Relaxed structures from a DFT study of these cases:
- tetrakis(tert-butoxo)hafnium adsorbed on a full inhibitor layer of 3-hexyne (bound by hexyne → C6H9* + ½ H2; 3.4 per nm²) on bare W(110)
- the reaction Hf(OtBu)4 → C16H35HfO4* + H* (by C-H scission; Hf(OtBu)4 = tetrakis(tert-butoxo)hafnium) at a full inhibitor layer of 3-hexyne (bound by hexyne → C6H9* + ½ H2; 3.4 per nm²) on bare W(110)
- the reaction Hf(OtBu)4 → Hf(OtBu)3* + OtBu* (Hf(OtBu)4 = tetrakis(tert-butoxo)hafnium) at a full inhibitor layer of 3-hexyne (bound by hexyne → C6H9* + ½ H2; 3.4 per nm²) on bare W(110)
- tetrakis(tert-butoxo)hafnium adsorbed on a full inhibitor layer of 3-hexyne (bound by hexyne → C6H9* + ½ H2; 3.4 per nm²), less one molecule per cell, on bare W(110)
- the reaction Hf(OtBu)4 → C16H35HfO4* + H* (by C-H scission; Hf(OtBu)4 = tetrakis(tert-butoxo)hafnium) at a full inhibitor layer of 3-hexyne (bound by hexyne → C6H9* + ½ H2; 3.4 per nm²), less one molecule per cell, on bare W(110)
- the reaction Hf(OtBu)4 → Hf(OtBu)3* + OtBu* (Hf(OtBu)4 = tetrakis(tert-butoxo)hafnium) at a full inhibitor layer of 3-hexyne (bound by hexyne → C6H9* + ½ H2; 3.4 per nm²), less one molecule per cell, on bare W(110)

They can include metastable forms and reference structures, such as a clean host or a free molecule. Learned potentials proposed many of the starting structures, and made any amorphous part.

A slab (C46H81HfO4W84), relaxed in r2SCAN+rVV10 with the first 42 atoms held:
216
Lattice="12.9382 0 0 -5.9863 11.47 0 0 0 32.5" pbc="T T F"
W 3.862 0.273 6
W 11.586 0.819 6
W 6.373 1.365 6
W 1.159 1.912 6
W 8.883 2.458 6
W 3.669 3.004 6
W -1.545 3.55 6
W 6.179 4.096 6
W 0.965 4.643 6
W 8.69 5.189 6
W 3.476 5.735 6
W -1.738 6.281 6
W 5.986 6.827 6
W 0.772 7.374 6
W 8.497 7.92 6
W 3.283 8.466 6
W -1.931 9.012 6
W 5.793 9.558 6
W 0.579 10.104 6
W -4.635 10.651 6
W 3.09 11.197 6
W 0 0 8.235
W 7.724 0.546 8.235
W 2.51 1.092 8.235
W 10.235 1.639 8.235
W 5.021 2.185 8.235
W -0.193 2.731 8.235
W 7.531 3.277 8.235
W 2.317 3.823 8.235
W 10.042 4.37 8.235
W 4.828 4.916 8.235
W -0.386 5.462 8.235
W 7.338 6.008 8.235
W 2.124 6.554 8.235
W -3.09 7.101 8.235
W 4.635 7.647 8.235
W -0.579 8.193 8.235
W 7.145 8.739 8.235
W 1.931 9.285 8.235
W -3.283 9.832 8.235
W 4.441 10.378 8.235
W -0.772 10.924 8.235
W 8.517 7.916 10.442
W -4.638 10.645 10.433
W 3.851 0.293 10.477
W 11.562 0.8 10.495
W 6.363 1.362 10.472
W 1.156 1.917 10.483
W 8.881 2.433 10.461
W 3.673 3.026 10.454
W -1.541 3.553 10.473
W 6.172 4.084 10.484
W 0.973 4.654 10.49
W 8.688 5.171 10.462
W 3.474 5.74 10.464
W -1.733 6.293 10.452
W 5.99 6.823 10.483
W 0.777 7.375 10.473
W 3.303 8.472 10.516
W -1.924 9.026 10.484
W 5.81 9.561 10.464
W 0.577 10.1 10.48
W 3.07 11.184 10.486
W 2.52 1.099 12.617
W 10.038 4.364 12.595
W 7.358 6.004 12.643
W -3.098 7.06 12.625
W 7.124 8.737 12.62
W -3.308 9.84 12.631
W 0.06 0.041 12.699
W 7.734 0.527 12.667
W 10.203 1.678 12.66
W 4.98 2.185 12.738
W -0.205 2.737 12.676
W 7.543 3.278 12.659
W 2.331 3.825 12.675
W 4.84 4.944 12.668
W -0.418 5.446 12.671
W 2.157 6.582 12.738
W 4.657 7.659 12.694
W -0.583 8.179 12.666
W -0.767 10.971 12.746
W 1.88 9.275 12.767
W 4.461 10.385 12.77
C -1.624 9.546 14.094
C 6.225 10.161 14.144
C 5.839 3.538 14.168
C 0.596 3.993 14.219
C 6.632 4.717 14.226
C 1.238 5.261 14.155
C -2.379 8.351 14.164
C 2.832 10.586 14.225
C 9.399 0.42 14.253
C 5.56 8.906 14.266
C -0.924 10.477 14.939
C 6.82 11.219 14.929
C 5.152 2.546 14.966
C 1.797 6.312 14.973
H 2.947 8.682 15.125
C 2.315 9.561 15.083
H 0.024 10.065 15.226
H 3.354 3.671 15.26
H -3.211 6.717 15.27
H 1.068 7.065 15.265
H -4.184 10.36 15.316
H 12.08 0.416 15.383
H 5.8 1.807 15.425
H 10.517 1.873 15.381
H -0.14 2.33 15.357
H 7.524 6.3 15.368
H 8.121 2.555 15.465
C 0.237 3.343 15.548
C 7.256 5.246 15.519
C -2.795 7.715 15.479
C 9.73 1.125 15.563
H 8.217 4.732 15.632
H 4.799 7.42 15.607
C 5.478 8.274 15.648
H 3.525 0.304 15.655
H 3.732 5.637 15.654
C 3.963 2.947 15.804
H -1.681 4.321 15.761
H 6.467 7.846 15.841
C -4.938 10.967 15.821
H -3.625 8.298 15.894
H 3.322 2.098 16.038
H -0.82 7.059 16.009
C -1.649 11.175 16.049
H 1.517 0.443 16.106
H 1.161 3.207 16.123
C 2.804 6.04 16.058
C 8.538 1.842 16.179
H 10.149 0.402 16.271
H 7.747 1.142 16.446
C -0.781 4.13 16.358
C 1.676 9.81 16.434
C -1.66 7.573 16.48
H 1.127 10.746 16.508
H 4.998 0.358 16.62
H 3.033 6.962 16.599
H 4.264 9.816 16.565
H -0.371 5.091 16.661
H 5.478 5.568 16.74
H 1 9 16.725
H 4.253 3.408 16.758
C 6.455 5.09 16.802
H 2.431 5.322 16.8
H -1.31 8.544 16.831
C 5.111 9.185 16.813
H -5.211 10.453 16.752
H -2.081 10.46 16.765
H 6.303 4.034 17.026
H 8.834 2.384 17.081
H 5.939 9.835 17.09
H 2.455 9.848 17.207
H -1.07 3.583 17.259
H -1.974 6.993 17.35
H 7 5.542 17.635
H 4.846 8.586 17.689
H -4.068 8.641 17.902
H 6.096 1.664 18.072
H 0.624 6.687 18.058
H -3.752 11.059 18.63
H 2.632 8.04 18.728
H 8.123 0.311 18.769
H 7.368 8.465 18.829
H 1.196 5.226 18.882
C 8.458 8.395 18.881
C 0.643 6.159 19.013
C 5.994 2.036 19.094
H 8.734 7.366 19.121
H 6.514 2.994 19.165
H 4.933 2.198 19.295
H -0.385 5.918 19.294
H 3.326 6.591 19.479
H -5.304 10.961 19.486
C -4.227 10.797 19.578
C 2.689 7.462 19.652
C 8.035 0.736 19.77
H 8.64 1.645 19.817
C -3.916 9.344 19.933
O -2.51 9.183 19.956
O -0.146 11.296 19.972
C 6.571 1.033 20.086
C 1.286 7.038 20.078
O 0.501 8.203 20.218
H 3.146 8.086 20.423
H -3.839 11.463 20.353
H 8.435 0.015 20.487
Hf -0.753 9.593 20.648
C -4.467 8.999 21.314
H 7.385 9.114 21.344
H 1.933 5.411 21.362
C 1.323 6.315 21.421
C 6.426 1.558 21.513
H 6.978 2.49 21.646
H 8.719 7.966 21.568
H 5.373 1.74 21.739
H 0.312 6.033 21.724
H -4.026 9.655 22.068
H 6.807 0.822 22.224
H 1.745 6.969 22.187
O -0.877 9.737 22.549
H -1.043 7.493 23.929
H -2.592 8.353 23.99
H 1.116 8.778 23.982
C -0.861 9.643 23.959
H 1.096 10.546 24.108
H 4.887 0.305 24.2
H -2.624 10.873 24.158
C -1.565 8.35 24.359
C 0.593 9.63 24.422
C -1.595 10.857 24.521
H -1.585 8.235 25.445
H 0.657 9.554 25.509
H -1.612 10.833 25.613

A slab (C46H81HfO4W84), relaxed in r2SCAN+rVV10 with the first 42 atoms held:
216
Lattice="12.9382 0 0 -5.9863 11.47 0 0 0 32.5" pbc="T T F"
W 3.862 0.273 6
W 11.586 0.819 6
W 6.373 1.365 6
W 1.159 1.912 6
W 8.883 2.458 6
W 3.669 3.004 6
W -1.545 3.55 6
W 6.179 4.096 6
W 0.965 4.643 6
W 8.69 5.189 6
W 3.476 5.735 6
W -1.738 6.281 6
W 5.986 6.827 6
W 0.772 7.374 6
W 8.497 7.92 6
W 3.283 8.466 6
W -1.931 9.012 6
W 5.793 9.558 6
W 0.579 10.104 6
W -4.635 10.651 6
W 3.09 11.197 6
W 0 0 8.235
W 7.724 0.546 8.235
W 2.51 1.092 8.235
W 10.235 1.639 8.235
W 5.021 2.185 8.235
W -0.193 2.731 8.235
W 7.531 3.277 8.235
W 2.317 3.823 8.235
W 10.042 4.37 8.235
W 4.828 4.916 8.235
W -0.386 5.462 8.235
W 7.338 6.008 8.235
W 2.124 6.554 8.235
W -3.09 7.101 8.235
W 4.635 7.647 8.235
W -0.579 8.193 8.235
W 7.145 8.739 8.235
W 1.931 9.285 8.235
W -3.283 9.832 8.235
W 4.441 10.378 8.235
W -0.772 10.924 8.235
W 8.517 7.915 10.442
W -4.639 10.645 10.433
W 3.85 0.292 10.475
W 11.562 0.8 10.496
W 6.364 1.361 10.47
W 1.156 1.917 10.484
W 8.882 2.434 10.461
W 3.673 3.027 10.453
W -1.54 3.554 10.474
W 6.173 4.084 10.482
W 0.974 4.654 10.492
W 8.689 5.171 10.462
W 3.473 5.74 10.465
W -1.733 6.292 10.453
W 5.99 6.823 10.482
W 0.777 7.375 10.474
W 3.303 8.472 10.516
W -1.924 9.025 10.483
W 5.809 9.561 10.464
W 0.578 10.1 10.481
W 3.07 11.185 10.486
W 2.52 1.098 12.615
W 10.039 4.366 12.596
W 7.359 6.003 12.644
W -3.099 7.059 12.627
W 7.124 8.735 12.621
W -3.309 9.839 12.63
W 0.061 0.039 12.702
W 7.735 0.529 12.667
W 10.205 1.679 12.661
W 4.982 2.182 12.728
W -0.202 2.737 12.678
W 7.544 3.279 12.656
W 2.332 3.826 12.676
W 4.842 4.945 12.667
W -0.418 5.445 12.674
W 2.159 6.582 12.743
W 4.657 7.658 12.693
W -0.582 8.177 12.666
W -0.764 10.97 12.744
W 1.88 9.277 12.768
W 4.463 10.385 12.771
C -1.632 9.546 14.086
C 6.228 10.156 14.15
C 5.838 3.535 14.159
C 0.6 3.992 14.222
C 6.634 4.713 14.228
C 1.236 5.263 14.16
C -2.383 8.35 14.164
C 2.838 10.588 14.225
C 9.396 0.425 14.252
C 5.557 8.905 14.266
C 5.145 2.54 14.949
C -0.922 10.468 14.933
C 6.821 11.216 14.935
C 1.794 6.312 14.982
H 2.933 8.689 15.141
C 2.315 9.577 15.09
H 3.371 3.699 15.224
H 0.019 10.038 15.222
H 10.513 1.902 15.342
H -0.158 2.332 15.347
H -3.258 6.762 15.312
H 1.066 7.069 15.267
H -4.173 10.377 15.316
H 12.08 0.411 15.389
H 5.79 1.802 15.419
H 7.492 6.274 15.434
H 8.076 2.509 15.488
C 0.247 3.332 15.548
C 7.247 5.21 15.539
C -2.789 7.74 15.496
C 9.743 1.142 15.552
H 8.218 4.711 15.634
H 4.745 7.43 15.588
C 5.449 8.262 15.641
H 3.532 0.297 15.658
H 3.723 5.639 15.695
C 3.939 2.937 15.761
H -1.634 4.37 15.813
H 6.423 7.802 15.835
C -4.934 10.971 15.825
H 3.265 2.099 15.93
H -3.574 8.367 15.932
H -0.844 6.973 15.983
C -1.642 11.164 16.047
H 1.511 0.45 16.117
H 1.178 3.163 16.103
C 2.784 6.031 16.083
C 8.563 1.846 16.208
H 10.197 0.432 16.251
C -0.735 4.128 16.393
C 1.686 9.867 16.436
C -1.631 7.56 16.461
H 4.307 9.866 16.547
H 1.105 10.786 16.468
H 5.012 0.344 16.613
H 7.817 1.138 16.566
H 2.996 6.946 16.643
H 4.2 3.349 16.744
H -0.288 5.065 16.724
C 6.444 4.976 16.808
H 2.399 5.299 16.806
H 5.473 5.473 16.779
H -1.206 8.519 16.757
H 1.043 9.049 16.775
C 5.102 9.176 16.811
H -5.2 10.447 16.754
H -2.073 10.452 16.766
H 6.276 3.909 16.955
H 8.898 2.447 17.058
H 5.961 9.763 17.132
H 2.473 9.975 17.193
H -1.034 3.561 17.278
H -1.953 7.038 17.364
H 6.993 5.356 17.672
H 4.766 8.582 17.666
H 8.314 8.396 17.753
H 0.647 6.826 18.03
H 5.838 1.661 18.061
H 3.331 1.3 18.231
H 8.669 6.877 18.588
H 7.052 7.602 18.708
C 8.121 7.819 18.658
H 2.518 8.328 18.788
H 1.224 5.494 19.047
C 0.595 6.388 19.028
C 5.88 1.959 19.11
H -4.788 10.549 19.067
C 3.382 1.709 19.241
H 3.256 2.793 19.182
H 5.849 3.05 19.157
H -0.439 6.091 19.22
H 6.829 1.618 19.526
H 2.558 1.294 19.826
H 3.172 7.026 19.798
C 2.475 7.868 19.775
O -2.965 8.815 19.779
C 4.718 1.347 19.885
C -4.362 8.599 19.885
C -5.059 9.956 19.942
O -1.127 11.409 19.859
O 0.195 8.531 19.988
H 6.792 9.843 19.966
C 1.05 7.406 20.067
H 2.792 8.606 20.515
Hf -1.341 9.597 20.48
H -4.749 10.5 20.838
H 8.832 6.845 21.118
C 8.306 7.801 21.157
C 4.752 1.811 21.339
H 7.239 7.607 21.281
H 4.632 2.894 21.408
C 0.954 6.815 21.471
H 1.616 5.954 21.583
H -0.07 6.491 21.673
H 5.704 1.537 21.799
H 3.946 1.335 21.901
H -4.274 8.355 22.027
H 1.232 7.566 22.213
O -1.528 9.625 22.38
C -1.533 9.63 23.794
H 3.362 0.02 23.896
H -0.83 7.592 23.911
H -2.593 7.751 23.899
H 0.623 9.655 23.894
H -3.651 10.047 23.885
H -0.124 11.261 23.904
C -1.667 8.188 24.276
C -0.218 10.239 24.272
C -2.718 10.467 24.264
H -1.679 8.142 25.366
H -0.169 10.255 25.363
H -2.768 10.494 25.354

A slab (C46H81HfO4W84), relaxed in r2SCAN+rVV10 with the first 42 atoms held:
216
Lattice="12.9382 0 0 -5.9863 11.47 0 0 0 32.5" pbc="T T F"
W 3.862 0.273 6
W 11.586 0.819 6
W 6.373 1.365 6
W 1.159 1.912 6
W 8.883 2.458 6
W 3.669 3.004 6
W -1.545 3.55 6
W 6.179 4.096 6
W 0.965 4.643 6
W 8.69 5.189 6
W 3.476 5.735 6
W -1.738 6.281 6
W 5.986 6.827 6
W 0.772 7.374 6
W 8.497 7.92 6
W 3.283 8.466 6
W -1.931 9.012 6
W 5.793 9.558 6
W 0.579 10.104 6
W -4.635 10.651 6
W 3.09 11.197 6
W 0 0 8.235
W 7.724 0.546 8.235
W 2.51 1.092 8.235
W 10.235 1.639 8.235
W 5.021 2.185 8.235
W -0.193 2.731 8.235
W 7.531 3.277 8.235
W 2.317 3.823 8.235
W 10.042 4.37 8.235
W 4.828 4.916 8.235
W -0.386 5.462 8.235
W 7.338 6.008 8.235
W 2.124 6.554 8.235
W -3.09 7.101 8.235
W 4.635 7.647 8.235
W -0.579 8.193 8.235
W 7.145 8.739 8.235
W 1.931 9.285 8.235
W -3.283 9.832 8.235
W 4.441 10.378 8.235
W -0.772 10.924 8.235
W 3.677 3.029 10.429
W 3.47 5.747 10.449
W 8.518 7.914 10.447
W -4.636 10.646 10.423
W 3.858 0.289 10.465
W 11.561 0.802 10.484
W 6.372 1.364 10.458
W 1.164 1.917 10.464
W 8.897 2.465 10.48
W -1.534 3.548 10.503
W 6.184 4.093 10.476
W 0.968 4.654 10.485
W 8.69 5.179 10.481
W -1.753 6.263 10.502
W 5.988 6.827 10.484
W 0.762 7.371 10.482
W 3.298 8.471 10.51
W -1.924 9.019 10.488
W 5.806 9.562 10.459
W 0.57 10.096 10.471
W 3.063 11.189 10.477
W 2.53 1.101 12.59
W 2.339 3.83 12.637
W 4.828 4.959 12.638
W -3.101 7.099 12.647
W 7.121 8.74 12.617
W -3.301 9.861 12.619
W 0.063 0.037 12.666
W 7.741 0.536 12.651
W 10.21 1.651 12.651
W 4.989 2.172 12.675
W -0.151 2.713 12.666
W 7.536 3.302 12.656
W -0.385 5.454 12.695
W 7.362 6.025 12.65
W 2.168 6.577 12.738
W 4.653 7.673 12.692
W -0.611 8.19 12.706
W 1.873 9.263 12.733
W -0.792 10.977 12.73
W 4.454 10.387 12.764
W 10.071 4.372 12.925
H 11.122 2.869 13.754
C 5.816 3.542 14.097
C 6.207 10.191 14.125
C 0.736 3.914 14.242
C 6.518 4.77 14.24
C 1.269 5.229 14.172
C -1.55 9.554 14.19
C 2.748 10.579 14.189
C 9.397 0.377 14.272
C -2.5 8.499 14.252
C 5.57 8.919 14.273
C 5.182 2.496 14.86
C 6.813 11.249 14.904
H 9.252 5.356 15.043
C 1.798 6.325 14.95
H 3.044 8.684 15.027
C 2.294 9.461 14.992
H 0.157 10.361 15.039
C -0.892 10.582 14.954
C 9.928 4.509 15.147
H 0.907 2.066 15.22
H 1.024 7.03 15.243
H 12.087 0.48 15.333
H 5.882 1.798 15.298
H 9.28 3.633 15.252
H 3.454 3.66 15.281
H -4.119 10.554 15.257
H -4.257 8.443 15.427
C 0.521 3.051 15.485
H -3.341 6.992 15.517
C -3.233 8.075 15.531
H 3.218 1.95 15.581
H 7.938 2.293 15.594
H -0.553 2.914 15.623
C 6.925 5.234 15.627
H 3.706 5.623 15.586
H 7.23 6.283 15.575
C 9.629 0.94 15.667
H 10.398 1.714 15.653
C 3.943 2.762 15.66
H 5.083 7.36 15.669
C 5.589 8.325 15.678
H 7.837 4.685 15.838
C -4.961 10.971 15.813
H -0.383 5.245 15.89
H -1.475 6.583 15.903
H 6.642 8.096 15.879
C 2.856 6.164 15.996
C -1.398 11.237 16.205
H -2.459 11.468 16.179
H 9.996 0.139 16.318
H 1.364 0.42 16.299
C 8.361 1.538 16.263
H 3.207 7.138 16.339
H 0.668 8.801 16.307
C 1.539 9.462 16.316
H 5.125 0.685 16.424
H 7.59 0.783 16.413
C -1.195 5.688 16.446
C -2.353 4.709 16.528
H -5.211 10.264 16.614
H 1.197 10.44 16.647
H 4.147 2.91 16.729
H 4.038 9.456 16.701
C 1.102 3.421 16.85
H 2.174 3.567 16.835
C 6.041 5.003 16.846
H 5.062 5.465 16.792
C 5.08 9.182 16.828
H 2.499 5.63 16.884
C -2.69 8.522 16.884
H -1.602 8.472 16.933
H 5.65 10.105 16.927
H 5.907 3.936 17.022
O 11.044 3.467 17.078
H 2.199 9.082 17.104
H -2.992 9.541 17.102
H -1.218 10.582 17.062
H 8.579 2.011 17.224
H 9.01 6.093 17.239
H 0.651 4.309 17.281
H -0.839 5.97 17.441
H 0.907 2.579 17.522
C 9.536 5.192 17.548
H 8.798 4.406 17.712
H 6.553 5.416 17.72
H -3.087 7.886 17.677
H 5.176 8.627 17.764
H 10.028 5.403 18.505
H 1.998 0.601 18.706
H 7.312 10.162 18.666
O -0.57 1.187 18.925
H 7.159 2.784 18.905
Hf 11.36 2.859 18.906
H 0.958 6.143 18.931
H 8.117 0.481 19.212
C 1.663 0.844 19.717
O 9.668 2.543 19.75
H -1.32 6.788 19.707
H 5.882 10.197 19.706
C 6.944 10.444 19.652
H 1.892 4.919 19.803
C 0.194 0.465 19.889
H 1.798 1.916 19.877
O -0.634 4.216 19.874
C 1.194 5.75 19.922
C 7.339 3.006 19.958
H 7.553 4.072 20.054
C 8.261 0.694 20.274
H 2.292 0.303 20.428
H 7.48 9.858 20.402
C 8.514 2.184 20.481
H 6.427 2.781 20.516
H 1.684 6.539 20.496
H 9.116 0.113 20.628
C -0.075 5.276 20.626
C -1.099 6.404 20.706
H 7.371 0.371 20.817
H -2.027 6.039 21.151
C -0.296 0.836 21.288
H -0.723 7.229 21.314
H 11.588 0.569 21.396
H -0.188 1.91 21.461
C 8.77 2.495 21.953
H 0.988 3.947 21.957
C 0.252 4.75 22.021
H 0.272 0.311 22.059
H 8.99 3.557 22.076
H 9.625 1.921 22.316
H -0.65 4.359 22.495
H 7.9 2.246 22.563
H 0.661 5.542 22.65

A slab (C46H81HfO4W84), relaxed in r2SCAN+rVV10 with the first 42 atoms held:
216
Lattice="12.9382 0 0 -5.9863 11.47 0 0 0 32.5" pbc="T T F"
W 3.862 0.273 6
W 11.586 0.819 6
W 6.373 1.365 6
W 1.159 1.912 6
W 8.883 2.458 6
W 3.669 3.004 6
W -1.545 3.55 6
W 6.179 4.096 6
W 0.965 4.643 6
W 8.69 5.189 6
W 3.476 5.735 6
W -1.738 6.281 6
W 5.986 6.827 6
W 0.772 7.374 6
W 8.497 7.92 6
W 3.283 8.466 6
W -1.931 9.012 6
W 5.793 9.558 6
W 0.579 10.104 6
W -4.635 10.651 6
W 3.09 11.197 6
W 0 0 8.235
W 7.724 0.546 8.235
W 2.51 1.092 8.235
W 10.235 1.639 8.235
W 5.021 2.185 8.235
W -0.193 2.731 8.235
W 7.531 3.277 8.235
W 2.317 3.823 8.235
W 10.042 4.37 8.235
W 4.828 4.916 8.235
W -0.386 5.462 8.235
W 7.338 6.008 8.235
W 2.124 6.554 8.235
W -3.09 7.101 8.235
W 4.635 7.647 8.235
W -0.579 8.193 8.235
W 7.145 8.739 8.235
W 1.931 9.285 8.235
W -3.283 9.832 8.235
W 4.441 10.378 8.235
W -0.772 10.924 8.235
W 3.677 3.026 10.424
W 3.467 5.748 10.448
W 8.516 7.913 10.448
W -4.637 10.646 10.423
W 3.86 0.285 10.462
W 11.559 0.805 10.482
W 6.375 1.363 10.455
W 1.163 1.917 10.462
W 8.899 2.466 10.484
W -1.532 3.551 10.499
W 6.185 4.091 10.471
W 0.966 4.655 10.488
W 8.694 5.18 10.484
W -1.751 6.263 10.507
W 5.986 6.827 10.483
W 0.762 7.37 10.484
W 3.297 8.471 10.512
W -1.925 9.017 10.488
W 5.806 9.562 10.459
W 0.57 10.094 10.472
W 3.062 11.19 10.476
W 2.531 1.098 12.586
W 10.204 1.658 12.65
W 2.334 3.82 12.63
W 4.818 4.953 12.621
W 7.355 6.022 12.641
W 7.115 8.737 12.626
W -3.302 9.856 12.618
W 0.064 0.046 12.653
W 7.741 0.532 12.653
W 4.992 2.164 12.661
W -0.163 2.721 12.665
W 7.531 3.301 12.664
W -0.383 5.456 12.708
W -3.103 7.099 12.655
W 4.655 7.678 12.696
W -0.609 8.186 12.709
W 1.88 9.255 12.734
W -0.793 10.972 12.726
W 2.18 6.566 12.759
W 4.454 10.391 12.757
W 10.044 4.382 12.929
H 11.095 2.911 13.754
C 5.797 3.534 14.09
C 6.225 10.208 14.115
C 0.735 3.898 14.249
C 6.488 4.769 14.217
C 1.301 5.197 14.186
C -1.536 9.549 14.198
C 2.743 10.573 14.194
C 9.404 0.366 14.262
C -2.502 8.506 14.251
C 5.537 8.969 14.286
C 5.157 2.481 14.842
C 6.838 11.268 14.886
C 1.86 6.267 14.983
H 3.075 8.681 15.029
C 2.306 9.438 14.987
H 0.171 10.38 15.024
C -0.884 10.579 14.961
H 8.975 5.284 15.137
H 0.879 2.047 15.231
C 9.715 4.49 15.173
H -4.074 10.607 15.203
H 12.121 0.501 15.324
H 5.857 1.787 15.284
H 3.406 3.616 15.284
H 9.116 3.593 15.348
H 1.094 6.975 15.29
H -4.262 8.452 15.425
H 3.178 1.889 15.482
C 0.493 3.033 15.49
H -3.358 6.989 15.49
C -3.241 8.071 15.521
C 9.669 0.958 15.636
H 10.355 1.803 15.57
H 7.846 2.103 15.633
C 3.896 2.702 15.621
H -0.585 2.902 15.61
C 6.56 5.424 15.589
H 5.731 6.121 15.602
H 3.791 5.576 15.687
H 7.449 6.056 15.661
C 5.476 8.456 15.72
H -0.495 5.147 15.758
H -1.51 6.545 15.758
H 4.818 7.592 15.756
C -4.927 10.973 15.78
H 6.48 8.073 15.936
C 2.895 6.073 16.06
H 0.656 8.733 16.247
C -1.369 11.223 16.227
H -2.43 11.456 16.229
H 10.159 0.211 16.264
H 1.375 0.4 16.319
C 8.39 1.433 16.304
C -1.261 5.654 16.324
C 1.529 9.39 16.299
H 5.163 0.667 16.443
H 7.722 0.607 16.545
C -2.454 4.732 16.494
H 3.185 7.043 16.467
H -5.156 10.213 16.538
H 4.073 2.78 16.703
H 4.057 9.749 16.744
H 1.18 10.352 16.665
H 7.107 3.696 16.807
C 6.423 4.542 16.821
C 1.045 3.397 16.867
H 2.124 3.483 16.886
H 5.41 4.159 16.909
H 2.514 5.492 16.905
H -1.594 8.424 16.911
C -2.681 8.504 16.871
C 5.079 9.395 16.851
H 5.729 10.265 16.925
O 10.948 3.494 17.065
H 2.179 8.978 17.079
H -2.953 9.532 17.086
H -1.172 10.558 17.072
H 8.615 1.974 17.226
H 8.949 6.147 17.231
H 0.626 4.319 17.26
H -0.848 5.951 17.293
H 0.778 2.584 17.55
C 9.513 5.275 17.554
H 6.627 5.136 17.715
H -3.09 7.885 17.669
H 8.801 4.492 17.805
H 5.145 8.846 17.795
H -2.875 5.553 18.462
H -5.46 10.497 18.613
H 1.063 6.09 18.841
Hf 11.212 3.018 18.943
O 12.184 1.334 19.045
H 7.018 2.784 18.981
H 1.654 0.301 19.097
H -1.174 7.032 19.39
H 5.142 10.458 19.531
C -5.115 11.098 19.454
H 7.433 1.199 19.65
O 9.538 2.749 19.848
O -0.785 4.433 19.826
C 7.209 2.236 19.905
H 1.8 4.851 19.869
C 1.196 5.761 19.874
C 12.65 0.426 20.038
H 7.956 4.877 20.018
H -4.686 10.43 20.204
H 1.739 6.539 20.414
C -1.047 6.73 20.432
C 5.512 10.971 20.419
H 6.302 2.259 20.514
C -0.158 5.492 20.524
C 8.383 2.855 20.659
H 10.68 0.082 20.846
C 8.123 4.331 20.948
H -2.032 6.52 20.854
H 0.979 1.913 20.96
H -0.605 7.565 20.978
H 5.831 10.224 21.149
C 0.181 1.227 21.251
H 8.986 4.769 21.456
H 7.245 4.455 21.585
H -0.646 1.815 21.663
H 8.815 1.042 21.754
H 0.555 0.57 22.039
C 8.64 2.099 21.959
H 0.648 4.181 22.041
C 0.015 5.067 21.979
H -0.957 4.83 22.417
H 9.52 2.506 22.462
H 7.785 2.182 22.633
H 0.475 5.865 22.566
